Relaxed structures from a DFT study of RuO4 adsorbed on bare Ge(100), with buckled dimers (p(2×2))

They can include metastable forms and reference structures, such as a clean host or a free molecule. Learned potentials proposed many of the starting structures, and made any amorphous part.

A slab (Ge56H16O4Ru), relaxed in r2SCAN+rVV10 with the first 32 atoms held:
77
Lattice="11.3135 0 0 0 11.3135 0 0 0 27" pbc="T T F"
H 3.683 0.842 5.007
H 9.322 0.855 5
H 4.815 1.974 5.007
H 10.459 1.992 5
H 0.855 3.665 5
H 6.498 3.683 5.007
H 1.992 4.802 5
H 7.63 4.815 5.007
H 3.665 6.511 5
H 9.34 6.498 5.007
H 4.802 7.649 5
H 10.472 7.63 5.007
H 0.842 9.34 5.007
H 6.511 9.322 5
H 1.974 10.472 5.007
H 7.649 10.459 5
Ge 2.828 0 5.938
Ge 8.485 0 5.938
Ge 0 2.828 5.938
Ge 5.657 2.828 5.938
Ge 2.828 5.657 5.938
Ge 8.485 5.657 5.938
Ge 0 8.485 5.938
Ge 5.657 8.485 5.938
Ge 1.414 1.414 7.353
Ge 7.071 1.414 7.353
Ge 4.243 4.243 7.353
Ge 9.899 4.243 7.353
Ge 1.414 7.071 7.353
Ge 7.071 7.071 7.353
Ge 4.243 9.899 7.353
Ge 9.899 9.899 7.353
Ge 0.016 5.647 8.748
Ge 11.304 0.003 8.768
Ge 8.517 2.777 8.764
Ge 2.806 2.865 8.757
Ge 5.645 5.667 8.764
Ge 2.846 8.455 8.776
Ge 8.453 8.527 8.759
Ge 5.669 11.312 8.755
Ge 4.242 1.431 10.096
Ge 7.078 4.205 10.087
Ge 9.906 7.101 10.07
Ge 1.389 9.867 10.131
Ge 1.409 4.258 10.229
Ge 7.067 9.947 10.248
Ge 9.91 1.384 10.268
Ge 4.246 7.052 10.256
Ge 8.522 5.631 11.397
Ge 2.825 0.005 11.465
Ge 5.636 2.846 11.515
Ge 11.296 8.451 11.547
Ge 0.011 2.82 11.68
Ge 2.772 5.693 11.711
Ge 5.645 8.54 11.669
Ge 8.491 11.306 11.782
Ge 7.166 7.034 12.866
Ge 1.536 1.419 13.048
Ge 4.089 4.059 13.014
Ge 10.042 4.461 12.98
Ge 1.325 7.131 13.098
Ge 4.09 9.88 13.055
Ge 7.051 1.536 13.156
Ge 9.867 9.748 13.199
Ge 4.854 0.747 13.894
Ge 0.755 10.557 13.873
Ge 5.993 5.211 13.983
Ge 7.978 3.725 14.098
Ge 9.098 7.583 14.313
Ge 2.411 8.855 14.63
Ge 3.16 2.43 14.7
Ge 11.074 5.973 14.694
O 8.449 4.642 15.648
O 5.96 5.656 15.765
O 8.227 7.496 15.961
Ru 7.554 5.929 16.678
O 7.7 5.6 18.297

A slab (Ge56H16O4Ru), relaxed in r2SCAN+rVV10 with the first 32 atoms held:
77
Lattice="11.3135 0 0 0 11.3135 0 0 0 27" pbc="T T F"
H 3.683 0.842 5.007
H 9.322 0.855 5
H 4.815 1.974 5.007
H 10.459 1.992 5
H 0.855 3.665 5
H 6.498 3.683 5.007
H 1.992 4.802 5
H 7.63 4.815 5.007
H 3.665 6.511 5
H 9.34 6.498 5.007
H 4.802 7.649 5
H 10.472 7.63 5.007
H 0.842 9.34 5.007
H 6.511 9.322 5
H 1.974 10.472 5.007
H 7.649 10.459 5
Ge 2.828 0 5.938
Ge 8.485 0 5.938
Ge 0 2.828 5.938
Ge 5.657 2.828 5.938
Ge 2.828 5.657 5.938
Ge 8.485 5.657 5.938
Ge 0 8.485 5.938
Ge 5.657 8.485 5.938
Ge 1.414 1.414 7.353
Ge 7.071 1.414 7.353
Ge 4.243 4.243 7.353
Ge 9.899 4.243 7.353
Ge 1.414 7.071 7.353
Ge 7.071 7.071 7.353
Ge 4.243 9.899 7.353
Ge 9.899 9.899 7.353
Ge 8.452 8.523 8.746
Ge 5.662 0.001 8.766
Ge 8.51 2.798 8.761
Ge 2.808 2.866 8.765
Ge 0.031 5.641 8.754
Ge 5.609 5.679 8.76
Ge 2.858 8.446 8.771
Ge 0.001 11.305 8.776
Ge 9.93 7.118 10.048
Ge 4.24 1.45 10.121
Ge 7.053 4.241 10.062
Ge 1.433 9.857 10.133
Ge 9.915 1.399 10.239
Ge 7.043 9.896 10.232
Ge 1.441 4.277 10.258
Ge 4.213 7.04 10.291
Ge 8.46 5.719 11.335
Ge 2.837 0.01 11.501
Ge 5.651 2.883 11.527
Ge 0.03 8.427 11.543
Ge 0.049 2.81 11.664
Ge 5.634 8.476 11.705
Ge 8.516 11.253 11.664
Ge 2.792 5.66 11.83
Ge 9.887 4.407 12.79
Ge 7.288 7.135 12.945
Ge 7.015 1.373 12.989
Ge 1.553 1.438 13.086
Ge 9.85 9.711 13.054
Ge 4.064 9.819 13.088
Ge 4.221 4.102 13.165
Ge 1.344 7.17 13.229
Ge 0.673 10.593 13.843
Ge 4.866 0.654 13.901
Ge 8.046 3.337 13.993
Ge 6.288 5.177 14.082
Ge 10.482 6.298 14.249
Ge 3.231 2.388 14.738
Ge 8.754 8.145 14.698
Ge 2.358 8.933 14.718
O 8.316 3.317 15.793
O 10.145 5.339 15.795
O 6.738 5.391 15.844
Ru 8.447 5.042 16.515
O 8.571 5.526 18.1

A slab (Ge56H16O4Ru), relaxed in r2SCAN+rVV10 with the first 32 atoms held:
77
Lattice="11.3135 0 0 0 11.3135 0 0 0 27" pbc="T T F"
H 3.683 0.842 5.007
H 9.322 0.855 5
H 4.815 1.974 5.007
H 10.459 1.992 5
H 0.855 3.665 5
H 6.498 3.683 5.007
H 1.992 4.802 5
H 7.63 4.815 5.007
H 3.665 6.511 5
H 9.34 6.498 5.007
H 4.802 7.649 5
H 10.472 7.63 5.007
H 0.842 9.34 5.007
H 6.511 9.322 5
H 1.974 10.472 5.007
H 7.649 10.459 5
Ge 2.828 0 5.938
Ge 8.485 0 5.938
Ge 0 2.828 5.938
Ge 5.657 2.828 5.938
Ge 2.828 5.657 5.938
Ge 8.485 5.657 5.938
Ge 0 8.485 5.938
Ge 5.657 8.485 5.938
Ge 1.414 1.414 7.353
Ge 7.071 1.414 7.353
Ge 4.243 4.243 7.353
Ge 9.899 4.243 7.353
Ge 1.414 7.071 7.353
Ge 7.071 7.071 7.353
Ge 4.243 9.899 7.353
Ge 9.899 9.899 7.353
Ge 11.286 0.044 8.735
Ge 8.436 8.516 8.735
Ge 5.676 0.007 8.799
Ge 2.839 2.831 8.764
Ge 8.482 2.806 8.798
Ge 0.033 5.637 8.762
Ge 5.658 5.642 8.764
Ge 2.851 8.449 8.762
Ge 9.878 7.087 10.035
Ge 1.401 9.917 10.036
Ge 4.27 1.465 10.181
Ge 1.416 4.18 10.236
Ge 7.025 4.213 10.18
Ge 4.307 7.066 10.235
Ge 9.901 1.399 10.264
Ge 7.082 9.901 10.265
Ge 11.061 8.739 11.341
Ge 8.515 5.655 11.431
Ge 2.83 11.285 11.433
Ge 2.625 5.86 11.594
Ge 0.055 2.767 11.725
Ge 5.718 8.428 11.725
Ge 5.578 2.909 11.802
Ge 8.524 11.274 11.758
Ge 1.105 7.374 12.697
Ge 9.854 4.262 12.945
Ge 4.216 9.935 12.946
Ge 1.442 1.202 13.056
Ge 7.08 1.41 13.077
Ge 7.281 7.038 13.056
Ge 9.937 9.862 13.186
O 3.106 5.378 13.408
Ge 3.654 2.105 13.799
Ge 6.385 4.823 13.799
Ge 10.625 6.291 14.16
Ge 2.186 9.17 14.16
Ge 5.248 0.358 14.385
Ge 8.132 3.232 14.407
Ge 4.159 4.329 14.671
Ge 8.883 8.094 14.748
Ru 2.128 6.354 14.783
Ge 0.387 10.915 14.75
O 0.528 5.728 15.436
O 2.749 7.955 15.437
O 3.292 5.194 15.927

A slab (Ge56H16O4Ru), relaxed in r2SCAN+rVV10 with the first 32 atoms held:
77
Lattice="11.3135 0 0 0 11.3135 0 0 0 27" pbc="T T F"
H 3.683 0.842 5.007
H 9.322 0.855 5
H 4.815 1.974 5.007
H 10.459 1.992 5
H 0.855 3.665 5
H 6.498 3.683 5.007
H 1.992 4.802 5
H 7.63 4.815 5.007
H 3.665 6.511 5
H 9.34 6.498 5.007
H 4.802 7.649 5
H 10.472 7.63 5.007
H 0.842 9.34 5.007
H 6.511 9.322 5
H 1.974 10.472 5.007
H 7.649 10.459 5
Ge 2.828 0 5.938
Ge 8.485 0 5.938
Ge 0 2.828 5.938
Ge 5.657 2.828 5.938
Ge 2.828 5.657 5.938
Ge 8.485 5.657 5.938
Ge 0 8.485 5.938
Ge 5.657 8.485 5.938
Ge 1.414 1.414 7.353
Ge 7.071 1.414 7.353
Ge 4.243 4.243 7.353
Ge 9.899 4.243 7.353
Ge 1.414 7.071 7.353
Ge 7.071 7.071 7.353
Ge 4.243 9.899 7.353
Ge 9.899 9.899 7.353
Ge 5.667 0.004 8.756
Ge 8.517 2.778 8.763
Ge 2.813 2.861 8.763
Ge 0.019 5.648 8.75
Ge 5.643 5.661 8.76
Ge 2.845 8.451 8.771
Ge 8.449 8.536 8.757
Ge 11.301 11.311 8.762
Ge 4.257 1.44 10.116
Ge 7.068 4.198 10.087
Ge 9.905 7.11 10.064
Ge 1.4 9.873 10.126
Ge 1.413 4.259 10.231
Ge 4.249 7.054 10.246
Ge 7.065 9.953 10.246
Ge 9.904 1.367 10.259
Ge 8.501 5.658 11.366
Ge 2.833 0 11.469
Ge 11.282 8.468 11.548
Ge 5.66 2.838 11.557
Ge 0.033 2.78 11.651
Ge 2.814 5.659 11.707
Ge 5.64 8.544 11.652
Ge 8.478 0 11.782
Ge 9.924 4.33 12.877
Ge 7.123 7.027 12.852
Ge 1.555 1.422 13.057
Ge 4.132 4.067 13.059
Ge 1.456 7.22 13.057
Ge 4.103 9.884 13.058
Ge 7.079 1.522 13.211
Ge 9.873 9.781 13.199
Ge 4.886 0.723 13.901
Ge 0.761 10.576 13.879
Ge 6.032 5.22 14.043
Ge 7.958 3.708 14.167
Ge 10.95 6.066 14.241
Ge 9.02 7.66 14.279
Ge 3.189 2.413 14.713
Ge 2.446 8.88 14.671
O 8.549 4.547 15.703
O 6.033 5.69 15.802
O 8.343 7.492 15.97
Ru 7.667 5.898 16.719
O 7.739 5.644 18.354

A slab (Ge56H16), relaxed in r2SCAN+rVV10 with the first 32 atoms held:
72
Lattice="11.3135 0 0 0 11.3135 0 0 0 27" pbc="T T F"
H 3.683 0.842 5.007
H 9.322 0.855 5
H 4.815 1.974 5.007
H 10.459 1.992 5
H 0.855 3.665 5
H 6.498 3.683 5.007
H 1.992 4.802 5
H 7.63 4.815 5.007
H 3.665 6.511 5
H 9.34 6.498 5.007
H 4.802 7.649 5
H 10.472 7.63 5.007
H 0.842 9.34 5.007
H 6.511 9.322 5
H 1.974 10.472 5.007
H 7.649 10.459 5
Ge 2.828 0 5.938
Ge 8.485 0 5.938
Ge 0 2.828 5.938
Ge 5.657 2.828 5.938
Ge 2.828 5.657 5.938
Ge 8.485 5.657 5.938
Ge 0 8.485 5.938
Ge 5.657 8.485 5.938
Ge 1.414 1.414 7.353
Ge 7.071 1.414 7.353
Ge 4.243 4.243 7.353
Ge 9.899 4.243 7.353
Ge 1.414 7.071 7.353
Ge 7.071 7.071 7.353
Ge 4.243 9.899 7.353
Ge 9.899 9.899 7.353
Ge 11.281 0.029 8.762
Ge 2.805 2.844 8.758
Ge 8.518 2.793 8.762
Ge 0.013 5.637 8.759
Ge 5.644 5.677 8.759
Ge 2.852 8.469 8.759
Ge 8.453 8.52 8.763
Ge 5.689 11.284 8.762
Ge 4.25 1.41 10.084
Ge 7.078 4.232 10.084
Ge 9.894 7.082 10.085
Ge 1.406 9.902 10.085
Ge 1.396 4.226 10.243
Ge 4.261 7.086 10.243
Ge 9.882 1.394 10.281
Ge 7.089 9.919 10.282
Ge 2.828 0 11.477
Ge 5.705 2.78 11.464
Ge 8.485 5.657 11.477
Ge 11.264 8.534 11.468
Ge 11.31 2.825 11.721
Ge 2.829 5.656 11.651
Ge 5.66 8.489 11.721
Ge 8.485 0 11.793
Ge 4.286 4.199 13.024
Ge 1.373 7.113 13.026
Ge 1.361 1.253 13.072
Ge 6.989 1.496 13.103
Ge 9.739 4.191 13.072
Ge 7.232 7.124 13.072
Ge 9.979 9.819 13.104
Ge 4.293 10.06 13.072
Ge 6.453 4.944 13.849
Ge 3.542 2.032 13.85
Ge 10.519 6.37 13.852
Ge 2.114 9.28 13.852
Ge 5.292 0.435 14.647
Ge 8.049 3.193 14.647
Ge 8.921 8.121 14.649
Ge 0.363 10.878 14.649
